Relaxed structures from a DFT study of these cases:
- the reaction O-H* + HfCl4 → O-HfCl3* + HCl at a full inhibitor layer of bis(dimethylamino)dimethylsilane (bound by SiMe2(NMe2)2 + H* → SiC4H12N* + C2H7N; 1.8 per nm²), less one molecule per cell, on amorphous Al2O3 with 7.2 OH per nm²
- HfCl4 adsorbed on a full inhibitor layer of bis(dimethylamino)dimethylsilane (bound by SiMe2(NMe2)2 + H* → SiC4H12N* + C2H7N; 1.8 per nm²), less one molecule per cell, on amorphous Al2O3 with 7.2 OH per nm²
- the reaction O-[C4H12NSi]* + HfCl4 → O-HfCl3* + [C4H12NSi]Cl at a full inhibitor layer of bis(dimethylamino)dimethylsilane (bound by SiMe2(NMe2)2 + H* → SiC4H12N* + C2H7N; 1.8 per nm²), less one molecule per cell, on amorphous Al2O3 with 7.2 OH per nm²
- the reaction O-[C4H12NSi]* + HfCl4 → O-HfCl3* + [C4H12NSi]Cl at a full inhibitor layer of bis(dimethylamino)dimethylsilane (bound by SiMe2(NMe2)2 + H* → SiC4H12N* + C2H7N; 1.8 per nm²) on amorphous Al2O3 with 7.2 OH per nm²
- the reaction O-H* + HfCl4 → O-HfCl3* + HCl at a full inhibitor layer of bis(dimethylamino)dimethylsilane (bound by SiMe2(NMe2)2 + H* → SiC4H12N* + C2H7N; 1.8 per nm²) on amorphous Al2O3 with 7.2 OH per nm²
- HfCl4 adsorbed on a full inhibitor layer of bis(dimethylamino)dimethylsilane (bound by SiMe2(NMe2)2 + H* → SiC4H12N* + C2H7N; 1.8 per nm²) on amorphous Al2O3 with 7.2 OH per nm²

They can include metastable forms and reference structures, such as a clean host or a free molecule. Learned potentials proposed many of the starting structures, and made any amorphous part.

A slab (Al36Cl3H13HfO61), relaxed in r2SCAN+rVV10 with the first 52 atoms held:
114
Lattice="10.3634 0 0 -0.0736 10.699 0 0 0 27.5" pbc="T T F"
H 0.559 4.656 6
H 9.607 0.713 6.199
H 5.632 10.403 6.731
O 0.467 5.129 6.829
O 9.748 10.666 6.761
H 9.216 6.821 7.071
O 5.081 10.394 7.52
H 5.85 3.325 7.611
H 1.074 0.032 7.696
O 8.667 6.339 7.703
O 9.895 2.857 7.856
O 7.309 9.059 7.923
O 7.394 1.112 8.008
O 5.21 2.731 8.013
O 2.407 3.369 8.13
Al 9.449 4.684 8.081
Al 1.776 5.05 8.104
O 2.843 6.349 8.106
Al 8.641 10.293 8.097
O 1.708 0.529 8.281
Al 1.059 2.227 8.485
Al 5.694 1.061 8.626
O 7.882 4.029 8.639
O 9.609 8.793 8.656
Al 8.473 2.212 8.85
Al 5.698 9.097 8.78
Al 8.071 7.672 8.858
O 3.776 9.044 9.201
Al 3.864 3.176 9.336
O 0.419 4.942 9.326
O 9.387 0.712 9.424
Al 3.141 7.388 9.432
O 4.031 1.361 9.509
O 6.329 7.542 9.528
Al 2.936 10.63 9.5
O 5.972 10.427 9.972
Al 6.879 4.149 10.114
O 0.801 2.328 10.245
O 5.134 4.168 10.174
Al 10.305 8.272 10.16
O 1.593 7.613 10.329
O 9.011 7.104 10.36
O 7.605 2.534 10.503
O 2.728 4.054 10.619
Al 0.226 0.58 10.739
O 4.096 6.629 10.674
Al 0.954 4.024 10.781
O 1.936 10.629 10.955
O 7.274 5.504 11.122
Al 5.875 6.843 11.183
O 9.971 9.604 11.252
Al 4.009 4.947 11.604
Al 5.891 10.117 11.639
Al 8.888 5.931 11.704
O 10.059 4.553 11.951
Al 8.019 1.817 12.088
Al 1.994 7.264 12.086
O 9.745 1.323 12.208
O 6.384 8.451 12.186
O 4.393 10.522 12.505
O 6.883 0.557 12.576
O 2.493 5.655 12.591
O 5.231 5.976 12.618
O 0.28 7.436 12.675
Al 2.555 10.405 12.684
O 4.526 3.562 12.757
Al 10.1 9.133 12.898
O 2.744 8.534 13.067
O 7.643 3.121 13.177
O 2.318 1.428 13.317
O 8.62 5.933 13.515
O 0.887 10.23 13.535
Al 0.399 1.212 13.711
Al 3.503 2.59 13.823
Al 6.023 3.333 13.774
Al 9.679 4.369 13.814
Al 7.078 8.511 13.866
Al 5.369 0.243 14.027
O 8.827 8.636 13.971
O 0.314 2.922 14.322
Al 2.274 5.352 14.34
Al 5.15 6.136 14.324
O 5.077 1.909 14.492
O 0.554 5.523 14.526
Al 9.967 7.046 14.464
H 1.253 3.25 14.649
O 2.641 3.734 14.793
O 6.504 7.149 14.781
O 6.624 9.994 14.785
O 9.395 0.931 14.914
O 6.062 4.711 14.897
O 3.513 6.574 14.904
Al 2.853 8.347 14.915
O 3.877 9.984 14.921
Al 7.647 5.632 15.121
O 1.006 8.066 15.198
O 8.664 4.135 15.346
Al 8.056 10.651 15.658
Al 9.174 2.512 15.875
O 8.871 6.749 15.939
H 3.868 10.158 15.873
H 0.797 8.356 16.095
O 7.618 1.552 16.378
H 8.583 7.582 16.367
O 3.079 8.448 16.728
O 8.518 9.406 16.775
H 7.035 1.766 17.106
O 10.164 2.443 17.266
H 0.306 3.194 17.573
Cl 1.817 5.471 17.732
H 8.775 9.639 17.667
Cl 5.675 6.31 17.791
Hf 3.465 7.118 17.969
Cl 3.239 8.085 20.07
